Relaxed structures from a DFT study of HNEt2 adsorbed on bare CoSi2(111), ending in a Si-Co-Si trilayer

They can include metastable forms and reference structures, such as a clean host or a free molecule. Learned potentials proposed many of the starting structures, and made any amorphous part.

A slab (C4Co27H11NSi54), relaxed in r2SCAN+rVV10 with the first 27 atoms held:
97
Lattice="11.2586 0 0 -5.6293 9.7502 0 0 0 29" pbc="T T F"
Si 0 0 5
Si 3.753 0 5
Si 7.506 0 5
Si -1.876 3.25 5
Si 1.876 3.25 5
Si 5.629 3.25 5
Si -3.753 6.5 5
Si 0 6.5 5
Si 3.753 6.5 5
Co 0 2.167 5.766
Co 3.753 2.167 5.766
Co 7.506 2.167 5.766
Co -1.876 5.417 5.766
Co 1.876 5.417 5.766
Co 5.629 5.417 5.766
Co -3.753 8.667 5.766
Co 0 8.667 5.766
Co 3.753 8.667 5.766
Si 1.876 1.083 6.532
Si 5.629 1.083 6.532
Si 9.382 1.083 6.532
Si 0 4.333 6.532
Si 3.753 4.333 6.532
Si 7.506 4.333 6.532
Si -1.876 7.583 6.532
Si 1.876 7.583 6.532
Si 5.629 7.583 6.532
Si 0.005 2.171 8.031
Si 3.749 2.172 8.04
Si 7.517 2.172 8.04
Si -1.874 5.4 8.042
Si 1.882 5.399 8.044
Si 5.634 5.409 8.04
Si -3.757 8.665 8.042
Si 0.002 8.66 8.049
Si 3.766 8.667 8.044
Co 1.871 1.089 8.832
Co 5.633 1.087 8.844
Co 9.399 1.091 8.832
Co 0.005 4.321 8.84
Co -1.876 7.573 8.846
Co 1.884 7.574 8.848
Co 5.634 7.575 8.847
Co 3.761 4.327 8.854
Co 7.508 4.327 8.854
Si 3.751 -0.001 9.565
Si 7.517 0.002 9.558
Si 1.881 3.249 9.645
Si -1.87 3.25 9.646
Si 0.003 6.489 9.604
Si 3.764 6.489 9.64
Si 7.504 6.489 9.641
Si -5.624 9.746 9.627
Si 5.634 3.253 9.652
Si 1.872 1.092 11.12
Si 9.41 1.095 11.12
Si 0.009 4.315 11.131
Si 3.764 4.321 11.148
Si 7.515 4.321 11.147
Si 5.638 7.568 11.136
Si 5.639 1.084 11.152
Si -1.876 7.559 11.153
Si 1.895 7.559 11.156
Co -1.876 9.742 11.834
Co 1.897 9.743 11.823
Co 0.009 0.005 11.922
Co -1.861 3.243 11.95
Co 1.879 3.24 11.946
Co 0.008 6.491 11.891
Co 3.763 6.486 11.943
Co 7.511 6.485 11.945
Co 5.637 3.236 11.961
Si -3.76 8.665 12.519
Si 3.77 8.669 12.52
Si 3.748 2.148 12.566
Si 7.524 2.15 12.557
Si 0.006 2.161 12.609
Si -1.863 5.41 12.58
Si 1.875 5.405 12.576
Si 5.634 5.41 12.605
Si 0.01 8.663 12.557
H 1.888 7.825 14.361
N 0.064 8.886 14.509
H 5.774 0.154 14.591
H -2.017 8.915 14.627
H -1.268 7.393 15.099
C 1.285 8.275 15.15
H 8.066 0.34 15.244
C -1.199 8.478 15.2
H 0.936 7.463 15.788
C 2.097 9.296 15.914
H 2.984 8.818 16.332
C -1.264 8.93 16.643
H 4.445 0.267 16.718
H 1.529 9.744 16.732
H -2.229 8.64 17.059
H -0.486 8.48 17.262

A slab (C4Co27H11NSi54), relaxed in r2SCAN+rVV10 with the first 27 atoms held:
97
Lattice="11.2586 0 0 -5.6293 9.7502 0 0 0 29" pbc="T T F"
Si 0 0 5
Si 3.753 0 5
Si 7.506 0 5
Si -1.876 3.25 5
Si 1.876 3.25 5
Si 5.629 3.25 5
Si -3.753 6.5 5
Si 0 6.5 5
Si 3.753 6.5 5
Co 0 2.167 5.766
Co 3.753 2.167 5.766
Co 7.506 2.167 5.766
Co -1.876 5.417 5.766
Co 1.876 5.417 5.766
Co 5.629 5.417 5.766
Co -3.753 8.667 5.766
Co 0 8.667 5.766
Co 3.753 8.667 5.766
Si 1.876 1.083 6.532
Si 5.629 1.083 6.532
Si 9.382 1.083 6.532
Si 0 4.333 6.532
Si 3.753 4.333 6.532
Si 7.506 4.333 6.532
Si -1.876 7.583 6.532
Si 1.876 7.583 6.532
Si 5.629 7.583 6.532
Si -0.004 2.163 8.031
Si 3.75 2.171 8.043
Si 7.522 2.173 8.043
Si -1.875 5.403 8.04
Si 1.883 5.406 8.043
Si 5.637 5.416 8.04
Si -3.76 8.666 8.04
Si 0.008 8.665 8.049
Si 3.769 8.67 8.042
Co 1.865 1.086 8.831
Co 5.639 1.086 8.847
Co 9.394 1.085 8.84
Co 0.001 4.318 8.833
Co 3.762 4.333 8.847
Co -1.878 7.576 8.844
Co 1.889 7.58 8.848
Co 7.512 4.334 8.854
Co 5.637 7.579 8.854
Si 3.749 0.001 9.554
Si 7.517 0 9.605
Si -1.873 3.245 9.646
Si 1.881 3.248 9.626
Si 5.638 3.256 9.64
Si 0.005 6.491 9.568
Si 3.767 6.495 9.641
Si 5.63 9.746 9.645
Si 7.505 6.494 9.652
Si 1.861 1.085 11.118
Si 9.401 1.084 11.131
Si 0.003 4.308 11.121
Si 3.77 4.332 11.136
Si 7.52 4.332 11.148
Si 5.644 7.579 11.148
Si 5.651 1.094 11.155
Si -1.872 7.573 11.153
Si 1.906 7.579 11.154
Co 3.756 0.006 11.819
Co 0.014 6.49 11.838
Co 0.005 0.003 11.948
Co -1.863 3.242 11.949
Co 1.874 3.24 11.922
Co 5.643 3.251 11.944
Co 3.77 6.497 11.944
Co 1.887 9.748 11.893
Co -3.738 6.499 11.961
Si 3.747 2.169 12.518
Si 1.886 5.4 12.519
Si 0.006 2.164 12.609
Si 7.521 2.161 12.579
Si -1.853 5.411 12.569
Si 5.637 5.415 12.605
Si -3.743 8.68 12.553
Si 0.004 8.667 12.558
Si 3.756 8.671 12.58
H 5.396 0.959 14.374
N -0.219 8.597 14.509
H 0.852 6.81 14.614
H -1.131 8.137 14.588
H 1.742 8.242 15.125
C 5.299 0.205 15.156
H 3.149 0.27 15.207
C 0.783 7.727 15.201
H 6.161 0.315 15.816
C 3.991 0.376 15.896
H 3.941 1.378 16.322
C 0.405 7.411 16.633
H -0.561 6.903 16.68
H -1.75 9.401 16.704
H 1.153 6.738 17.053
H 0.364 8.299 17.264

A slab (C4Co27H11NSi54), relaxed in r2SCAN+rVV10 with the first 27 atoms held:
97
Lattice="11.2586 0 0 -5.6293 9.7502 0 0 0 29" pbc="T T F"
Si 0 0 5
Si 3.753 0 5
Si 7.506 0 5
Si -1.876 3.25 5
Si 1.876 3.25 5
Si 5.629 3.25 5
Si -3.753 6.5 5
Si 0 6.5 5
Si 3.753 6.5 5
Co 0 2.167 5.766
Co 3.753 2.167 5.766
Co 7.506 2.167 5.766
Co -1.876 5.417 5.766
Co 1.876 5.417 5.766
Co 5.629 5.417 5.766
Co -3.753 8.667 5.766
Co 0 8.667 5.766
Co 3.753 8.667 5.766
Si 1.876 1.083 6.532
Si 5.629 1.083 6.532
Si 9.382 1.083 6.532
Si 0 4.333 6.532
Si 3.753 4.333 6.532
Si 7.506 4.333 6.532
Si -1.876 7.583 6.532
Si 1.876 7.583 6.532
Si 5.629 7.583 6.532
Si 0.002 2.151 8.043
Si 3.759 2.151 8.043
Si 7.51 2.162 8.04
Si -1.88 5.417 8.043
Si 5.643 5.417 8.043
Si -3.75 8.668 8.032
Si -0.003 8.669 8.04
Si 3.765 8.671 8.041
Si 1.882 5.411 8.05
Co 1.881 1.071 8.837
Co 0.002 4.324 8.847
Co 3.762 4.325 8.847
Co 7.512 4.328 8.848
Co -1.884 7.589 8.834
Co 1.883 7.585 8.844
Co 5.643 7.588 8.834
Co 5.637 1.077 8.851
Co 9.384 1.079 8.851
Si 7.511 0.002 9.646
Si 1.881 3.24 9.599
Si 5.642 3.24 9.636
Si 9.381 3.242 9.641
Si -3.75 6.497 9.633
Si -0.001 6.5 9.566
Si 3.762 6.5 9.576
Si -5.624 9.748 9.64
Si -1.873 9.749 9.64
Si 1.885 1.069 11.127
Si 5.64 1.071 11.144
Si 9.389 1.075 11.143
Si 7.516 4.322 11.139
Si -1.889 7.592 11.121
Si 5.652 7.588 11.122
Si 0.003 4.318 11.158
Si 3.778 4.312 11.151
Si 1.883 7.579 11.153
Co -0.007 6.495 11.833
Co -1.869 3.24 11.943
Co 1.887 3.247 11.886
Co 5.644 3.236 11.936
Co -3.749 6.504 11.932
Co 3.767 6.492 11.852
Co -5.614 9.742 11.94
Co -1.878 9.743 11.94
Co 1.883 9.737 11.952
Si -1.881 5.423 12.54
Si 5.639 5.415 12.541
Si 3.77 8.661 12.547
Si 0.012 2.154 12.562
Si 3.753 2.158 12.566
Si 7.512 2.159 12.601
Si 1.893 5.413 12.579
Si -3.748 8.663 12.605
Si -0.01 8.654 12.559
H -0.078 4.572 14.451
N 1.662 5.718 14.527
H 1.14 6.599 14.465
H 3.492 6.686 14.747
H 3.9 4.175 14.761
H 1.287 3.777 15.21
C 0.746 4.72 15.153
C 2.892 5.996 15.342
C 3.682 4.75 15.664
H 4.637 5.042 16.102
H 2.577 6.516 16.25
H 3.171 4.1 16.375
H -0.289 6.137 16.416
C 0.21 5.168 16.497
H -0.531 4.444 16.84
H 0.987 5.236 17.259

A slab (C4Co27H11NSi54), relaxed in r2SCAN+rVV10 with the first 27 atoms held:
97
Lattice="11.2586 0 0 -5.6293 9.7502 0 0 0 29" pbc="T T F"
Si 0 0 5
Si 3.753 0 5
Si 7.506 0 5
Si -1.876 3.25 5
Si 1.876 3.25 5
Si 5.629 3.25 5
Si -3.753 6.5 5
Si 0 6.5 5
Si 3.753 6.5 5
Co 0 2.167 5.766
Co 3.753 2.167 5.766
Co 7.506 2.167 5.766
Co -1.876 5.417 5.766
Co 1.876 5.417 5.766
Co 5.629 5.417 5.766
Co -3.753 8.667 5.766
Co 0 8.667 5.766
Co 3.753 8.667 5.766
Si 1.876 1.083 6.532
Si 5.629 1.083 6.532
Si 9.382 1.083 6.532
Si 0 4.333 6.532
Si 3.753 4.333 6.532
Si 7.506 4.333 6.532
Si -1.876 7.583 6.532
Si 1.876 7.583 6.532
Si 5.629 7.583 6.532
Si 0.01 2.162 8.031
Si 3.745 2.172 8.043
Si 7.517 2.17 8.043
Si -1.874 5.405 8.043
Si 1.883 5.403 8.041
Si 5.631 5.415 8.039
Si -3.761 8.669 8.042
Si 0.001 8.664 8.049
Si 3.767 8.666 8.041
Co 1.873 1.085 8.839
Co 5.63 1.086 8.846
Co 9.402 1.085 8.832
Co 0.007 4.317 8.833
Co 7.507 4.332 8.847
Co -1.88 7.579 8.846
Co 1.886 7.576 8.846
Co 3.757 4.334 8.853
Co 5.631 7.579 8.853
Si 3.75 -0.001 9.601
Si 7.517 0.001 9.559
Si -1.871 3.247 9.628
Si 1.883 3.245 9.645
Si 5.63 3.256 9.64
Si 0.002 6.49 9.568
Si 7.501 6.495 9.64
Si -5.621 9.745 9.645
Si 3.764 6.493 9.652
Si 1.876 1.083 11.129
Si 9.415 1.084 11.12
Si 0.015 4.307 11.122
Si 3.759 4.331 11.148
Si 7.508 4.329 11.135
Si 5.634 7.578 11.148
Si 5.629 1.092 11.154
Si -1.886 7.577 11.152
Si 1.893 7.572 11.155
Co 7.519 0.004 11.825
Co 0.002 6.488 11.838
Co 0.011 0.001 11.948
Co -1.858 3.239 11.924
Co 1.878 3.241 11.946
Co 5.632 3.249 11.943
Co 7.505 6.496 11.944
Co -1.871 9.746 11.887
Co 3.755 6.497 11.96
Si 7.523 2.168 12.522
Si -1.875 5.399 12.52
Si 0.006 2.163 12.609
Si 3.749 2.159 12.575
Si 1.865 5.41 12.567
Si 5.633 5.413 12.604
Si -3.745 8.671 12.577
Si 0.008 8.665 12.559
Si 3.754 8.679 12.556
H 5.857 0.959 14.366
N 0.219 8.598 14.512
H -0.815 6.792 14.622
H 1.137 8.151 14.597
H -1.744 8.211 15.096
C 5.938 0.21 15.154
C -0.776 7.718 15.198
H 8.087 0.285 15.251
H 5.061 0.32 15.791
C 7.229 0.391 15.921
H 7.265 1.397 16.341
C -0.423 7.427 16.641
H 0.553 6.941 16.717
H 1.698 9.423 16.737
H -1.166 6.742 17.053
H -0.416 8.323 17.263

A slab (C4Co27H11NSi54), relaxed in r2SCAN+rVV10 with the first 27 atoms held:
97
Lattice="11.2586 0 0 -5.6293 9.7502 0 0 0 29" pbc="T T F"
Si 0 0 5
Si 3.753 0 5
Si 7.506 0 5
Si -1.876 3.25 5
Si 1.876 3.25 5
Si 5.629 3.25 5
Si -3.753 6.5 5
Si 0 6.5 5
Si 3.753 6.5 5
Co 0 2.167 5.766
Co 3.753 2.167 5.766
Co 7.506 2.167 5.766
Co -1.876 5.417 5.766
Co 1.876 5.417 5.766
Co 5.629 5.417 5.766
Co -3.753 8.667 5.766
Co 0 8.667 5.766
Co 3.753 8.667 5.766
Si 1.876 1.083 6.532
Si 5.629 1.083 6.532
Si 9.382 1.083 6.532
Si 0 4.333 6.532
Si 3.753 4.333 6.532
Si 7.506 4.333 6.532
Si -1.876 7.583 6.532
Si 1.876 7.583 6.532
Si 5.629 7.583 6.532
Si 3.758 2.169 8.034
Si 7.504 2.168 8.034
Si -1.875 5.414 8.029
Si 1.882 5.413 8.028
Si 5.631 5.412 8.033
Si 0.002 8.665 8.03
Si 0.004 2.196 8.05
Si -3.725 8.649 8.05
Si 3.731 8.647 8.05
Co 1.882 1.083 8.827
Co 5.631 1.08 8.83
Co 9.382 1.083 8.827
Co 3.754 4.333 8.833
Co 7.51 4.335 8.832
Co 5.633 7.577 8.83
Co 0.004 4.374 8.889
Co -1.837 7.558 8.889
Co 1.845 7.557 8.888
Si 3.755 0 9.62
Si 7.507 -0.001 9.617
Si -1.876 3.248 9.618
Si 1.883 3.247 9.625
Si 5.633 3.248 9.617
Si 3.76 6.496 9.629
Si 7.506 6.497 9.628
Si -5.626 9.748 9.603
Si 0.005 6.497 9.739
Si 1.887 1.082 11.118
Si 5.634 1.109 11.109
Si 9.384 1.081 11.118
Si 3.784 4.316 11.112
Si 7.486 4.317 11.111
Si 5.636 7.574 11.12
Si 0.01 4.367 11.192
Si -1.841 7.559 11.188
Si 1.857 7.556 11.188
Co -1.866 3.247 11.907
Co 1.876 3.244 11.92
Co 5.635 3.247 11.92
Co -3.748 6.506 11.925
Co 3.759 6.504 11.927
Co -5.623 9.746 11.892
Co -1.879 9.742 11.913
Co 1.883 9.738 11.907
Co 0.024 6.487 12.437
Si -1.981 5.361 12.535
Si -0.005 8.778 12.518
Si 0.002 2.132 12.55
Si 3.756 2.164 12.588
Si 7.51 2.161 12.583
Si 1.998 5.349 12.56
Si 5.631 5.412 12.592
Si -3.773 8.681 12.565
Si 3.784 8.684 12.553
H 1.716 7.756 14.488
H -0.636 4.475 14.589
N 0.022 6.476 14.551
H -0.892 6.899 14.71
H 0.993 4.73 15.173
C -0.021 5.133 15.204
C 1.029 7.362 15.236
H -0.229 9.12 15.325
H 1.619 6.734 15.906
C 0.369 8.495 15.995
H 1.133 9.136 16.438
C -0.567 5.177 16.619
H -1.582 5.582 16.633
H -0.28 8.125 16.791
H -0.611 4.162 17.018
H 0.053 5.773 17.29

A slab (C4Co27H11NSi54), relaxed in rev-vdW-DF2 with the first 27 atoms held:
97
Lattice="11.3464 0 0 -5.6732 9.8263 0 0 0 29.2262" pbc="T T F"
Si 0 0 5.039
Si 3.782 0 5.039
Si 7.564 0 5.039
Si -1.891 3.275 5.039
Si 1.891 3.275 5.039
Si 5.673 3.275 5.039
Si -3.782 6.551 5.039
Si 0 6.551 5.039
Si 3.782 6.551 5.039
Co 0 2.184 5.811
Co 3.782 2.184 5.811
Co 7.565 2.184 5.811
Co -1.891 5.459 5.811
Co 1.891 5.459 5.811
Co 5.673 5.459 5.811
Co -3.782 8.735 5.811
Co 0 8.735 5.811
Co 3.782 8.735 5.811
Si 1.891 1.091 6.583
Si 5.673 1.091 6.583
Si 9.455 1.091 6.583
Si 0 4.367 6.583
Si 3.782 4.367 6.583
Si 7.564 4.367 6.583
Si -1.891 7.642 6.583
Si 1.891 7.642 6.583
Si 5.673 7.642 6.583
Si 0.006 2.188 8.091
Si 3.776 2.19 8.102
Si 7.577 2.191 8.103
Si -1.888 5.442 8.104
Si 1.896 5.44 8.105
Si 5.678 5.453 8.102
Si -3.787 8.736 8.104
Si 0.002 8.729 8.114
Si 3.797 8.736 8.106
Co 1.884 1.1 8.904
Co 5.676 1.099 8.914
Co 9.474 1.102 8.903
Co 0.005 4.353 8.912
Co 3.789 4.362 8.927
Co 7.567 4.362 8.927
Co -1.893 7.632 8.916
Co 1.9 7.632 8.917
Co 5.678 7.636 8.92
Si 7.576 0.003 9.638
Si 3.78 0 9.652
Si -1.884 3.277 9.734
Si 1.896 3.275 9.735
Si 5.678 3.281 9.739
Si 0.004 6.54 9.684
Si 3.796 6.539 9.727
Si 7.562 6.541 9.728
Si -5.667 9.824 9.715
Si 1.889 1.102 11.213
Si 5.681 1.099 11.241
Si 9.482 1.105 11.211
Si 0.01 4.351 11.225
Si 3.793 4.356 11.243
Si 7.572 4.358 11.241
Si -1.895 7.62 11.241
Si 1.914 7.618 11.242
Si 5.682 7.631 11.23
Co -1.887 9.818 11.939
Co 1.908 9.82 11.919
Co 0.009 0.01 12.027
Co 0.009 6.545 11.987
Co 3.794 6.538 12.048
Co 7.567 6.538 12.049
Co -1.876 3.271 12.054
Co 1.895 3.268 12.055
Co 5.68 3.266 12.065
Si 0.006 2.181 12.743
Si 3.779 2.163 12.708
Si 7.58 2.169 12.686
Si -1.879 5.456 12.711
Si 1.888 5.454 12.714
Si 5.679 5.454 12.745
Si -3.789 8.738 12.658
Si 0.013 8.731 12.669
Si 3.799 8.739 12.652
H 1.932 7.981 14.522
H -2.045 8.653 14.685
N 0.035 8.928 14.655
H 5.67 0.13 14.75
H 8.009 0.519 15.282
H -1.096 7.274 15.27
C -1.189 8.369 15.315
C 1.309 8.439 15.305
H 1.032 7.638 16.005
C 2.063 9.556 16.001
H 2.997 9.162 16.428
H 4.189 0.151 16.744
C -1.386 8.88 16.732
H 7.147 0.18 16.814
H -2.315 8.459 17.14
H -0.564 8.595 17.404

A slab (C4Co27H11NSi54), relaxed in vdW-DF2 with the first 27 atoms held:
97
Lattice="11.6053 0 0 -5.8027 10.0505 0 0 0 29.8932" pbc="T T F"
Si 0 0 5.154
Si 3.869 0 5.154
Si 7.737 0 5.154
Si -1.934 3.35 5.154
Si 1.934 3.35 5.154
Si 5.802 3.35 5.154
Si -3.869 6.7 5.154
Si 0 6.7 5.154
Si 3.869 6.7 5.154
Co 0 2.234 5.944
Co 3.869 2.234 5.944
Co 7.737 2.234 5.944
Co -1.934 5.584 5.944
Co 1.934 5.584 5.944
Co 5.802 5.584 5.944
Co -3.869 8.934 5.944
Co 0 8.934 5.944
Co 3.869 8.934 5.944
Si 1.934 1.116 6.733
Si 5.802 1.116 6.733
Si 9.671 1.116 6.733
Si 0 4.466 6.733
Si 3.869 4.466 6.733
Si 7.737 4.466 6.733
Si -1.934 7.817 6.733
Si 1.934 7.817 6.733
Si 5.802 7.817 6.733
Si 0.007 2.236 8.268
Si 3.862 2.236 8.282
Si 7.753 2.236 8.283
Si -1.927 5.562 8.284
Si 1.938 5.561 8.284
Si 5.808 5.576 8.284
Si -3.872 8.938 8.286
Si 0.005 8.927 8.301
Si 3.883 8.937 8.286
Co 1.927 1.125 9.112
Co 5.808 1.123 9.119
Co 9.692 1.126 9.11
Co 0.007 4.449 9.121
Co 3.875 4.459 9.135
Co 7.743 4.459 9.134
Co -1.935 7.803 9.121
Co 1.946 7.803 9.121
Co 5.808 7.812 9.129
Si 7.749 0 9.87
Si 0.005 6.689 9.915
Si -1.935 10.049 9.879
Si 0.007 0 9.953
Si -1.925 3.347 9.972
Si 1.939 3.346 9.976
Si 5.809 3.355 9.97
Si 3.884 6.687 9.961
Si 7.734 6.688 9.96
Si 1.939 1.122 11.482
Si 5.814 1.128 11.509
Si 9.695 1.122 11.48
Si 0.015 4.448 11.493
Si 3.882 4.451 11.51
Si 7.748 4.452 11.507
Si -1.942 7.785 11.506
Si 1.97 7.782 11.506
Si 5.815 7.805 11.5
Co -1.921 10.034 12.216
Co 1.945 10.033 12.204
Co 0.011 0.009 12.309
Co -1.915 3.339 12.335
Co 1.941 3.339 12.34
Co 5.812 3.341 12.338
Co 0.013 6.697 12.267
Co 3.888 6.68 12.325
Co 7.74 6.682 12.323
Si 3.869 2.209 13.027
Si 7.751 2.217 13.006
Si -1.923 5.577 13.025
Si 1.934 5.58 13.034
Si -3.876 8.933 12.978
Si 0.012 8.925 12.983
Si 3.888 8.933 12.975
Si 0.007 2.229 13.063
Si 5.811 5.576 13.067
H 1.971 8.33 15.011
H -2.068 8.617 15.07
N -0.014 9.104 15.081
H 5.653 0.066 15.177
H -1.012 7.358 15.705
C -1.214 8.429 15.72
H 7.964 0.676 15.768
C 1.3 8.73 15.77
H 1.084 7.924 16.472
C 1.948 9.923 16.477
H 2.897 9.613 16.921
C -1.517 8.939 17.133
H -1.722 10.014 17.123
H 7.112 0.266 17.272
H -2.408 8.434 17.511
H -0.7 8.747 17.832
